Relaxed surfaces of CuGeSiP3 (Cm)

Miller indices refer to the conventional cell with roughly a = 12.4 Å, b = 3.8 Å, c = 5.4 Å, beta = 115.4°. A slab's termination, or an adsorbate's site, needn't be the most stable one. Unless it was free, the lattice is the bulk crystal's, which may come from another functional.

A (20-1) slab (6 Cu, 6 Ge, 18 P and 6 Si atoms), relaxed in r2SCAN with the first 12 atoms held:
36
Lattice="6.4649 0 0 -2.1528 7.144 0 0 0 27.2218" pbc="T T F"
P 2.132 0.642 11.868
P 1.055 4.214 11.868
Cu 6.463 -0.001 12.218
Cu 5.387 3.571 12.218
P 5.372 1.619 13.345
P 4.295 5.191 13.345
Si 3.295 0.993 13.778
Si 2.218 4.565 13.778
P 2.201 2.612 15.003
P 1.125 6.184 15.003
Ge -0.026 1.94 15.354
Ge -1.102 5.512 15.354
P 4.599 0.58 6.963
P 3.082 5.591 6.995
Cu 2.511 0.8 7.783
Cu 1.432 4.271 7.8
P 1.016 2.233 8.548
P -0.02 5.843 8.494
Si 5.364 1.478 8.868
Si 4.252 5.304 8.891
P 4.395 3.266 10.088
P 3.335 6.85 10.299
Ge 2.179 2.607 10.539
Ge 1.101 6.176 10.54
P 6.437 0 16.669
P 5.307 3.557 16.65
Cu 3.19 2.898 17.026
Cu 2.154 6.425 17.041
P 3.26 0.967 18.19
P 1.998 4.414 18.16
Si 1.151 0.426 18.59
Si -0.132 3.891 18.637
Ge 2.935 5.859 19.633
P -0.011 1.951 19.839
P -1.191 5.613 19.778
Ge 4.223 1.021 20.409

A (11-1) slab (5 Cu, 5 Ge, 15 P and 5 Si atoms), relaxed in r2SCAN with the first 6 atoms held:
30
Lattice="6.4552 0 0 -3.1954 5.62 0 0 0 27.1575" pbc="T T F"
P 2.097 0.002 13.19
P 5.349 1.772 13.248
P 2.21 3.714 13.179
Si 3.197 1.886 13.938
Ge 0.044 3.71 13.945
Cu 3.238 5.554 13.979
P 0.096 3.934 7.018
P 3.363 2.173 7.054
P 0.178 0.202 7.335
Ge 4.337 0.212 7.821
Cu 1.213 2.107 7.838
Si -1.957 3.899 7.895
P 1.164 1.894 10.074
P -2.137 3.831 10.189
P 1.123 5.59 10.199
Si 2.185 0.039 10.887
Ge -1.038 1.899 10.888
Cu 2.179 3.732 10.935
P 3.132 1.843 16.219
P -3.142 5.592 16.215
P -0.006 3.591 16.34
Si 4.249 3.702 16.936
Ge 1.135 5.588 16.997
Cu 1.048 1.725 17.34
Si 1.774 0.232 19.201
P 4.078 3.817 19.169
P 4.009 0.176 19.309
Cu 1.895 3.879 19.548
P 0.749 2.031 19.715
Ge 4.966 2.026 20.562

A (010) slab (6 Cu, 6 Ge, 18 P and 6 Si atoms), relaxed in r2SCAN:
36
Lattice="5.3191 0 0 0.0236 11.1677 0 0 0 23.4667" pbc="T T F"
P 4.069 5.594 6.54
P 3.92 9.167 6.947
P 3.848 1.834 6.953
Ge 4.957 3.75 7.487
Cu 4.974 11.104 7.499
Si 4.812 7.296 7.692
Cu 3.018 5.65 8.714
Si 2.686 1.823 8.845
Ge 2.662 9.358 8.848
P 1.319 0.069 8.922
P 1.505 3.815 8.925
P 1.363 7.329 9.009
P 4.014 1.846 10.728
Cu 0.045 0.015 10.802
Ge 0.064 3.779 10.831
P 4.013 5.646 10.8
P 4.117 9.306 10.751
Si 0.059 7.411 10.881
Si 2.706 1.827 12.586
Ge 2.736 9.362 12.635
P 1.342 0.063 12.666
P 1.445 3.722 12.716
Cu 2.716 5.599 12.664
P 1.367 7.43 12.738
P 4.011 1.745 14.458
P 3.991 5.653 14.545
P 4.177 9.399 14.542
Ge 5.309 3.774 14.619
Si 0.039 7.407 14.621
Cu 0.346 0.066 14.752
Si 2.141 1.712 15.774
Cu 2.302 5.52 15.967
Ge 2.309 9.334 15.98
P 1.249 3.583 16.519
P 1.2 7.418 16.513
P 1.397 0.01 16.926

A (100) slab (3 Cu, 3 Ge, 9 P and 3 Si atoms), relaxed in r2SCAN with the first 6 atoms held:
18
Lattice="3.7307 0 0 0 5.3191 0 0 0 29.0537" pbc="T T F"
Cu 1.865 2.668 12.654
P 0 3.934 12.688
P 1.865 1.298 14.453
Si 0 5.261 14.459
Ge 1.865 2.617 16.4
P 0 4.063 16.378
P 1.865 1.472 6.876
Cu 0 0.348 7.442
Si 1.865 2.52 8.785
P 0 3.904 8.855
P 1.865 1.399 10.784
Ge 0 5.261 10.788
Cu 0 0.053 18.223
P 1.865 1.319 18.302
P 0 4.013 20.048
Si 1.865 2.655 20.111
P 1.865 1.475 22.016
Ge 0 0.009 22.071
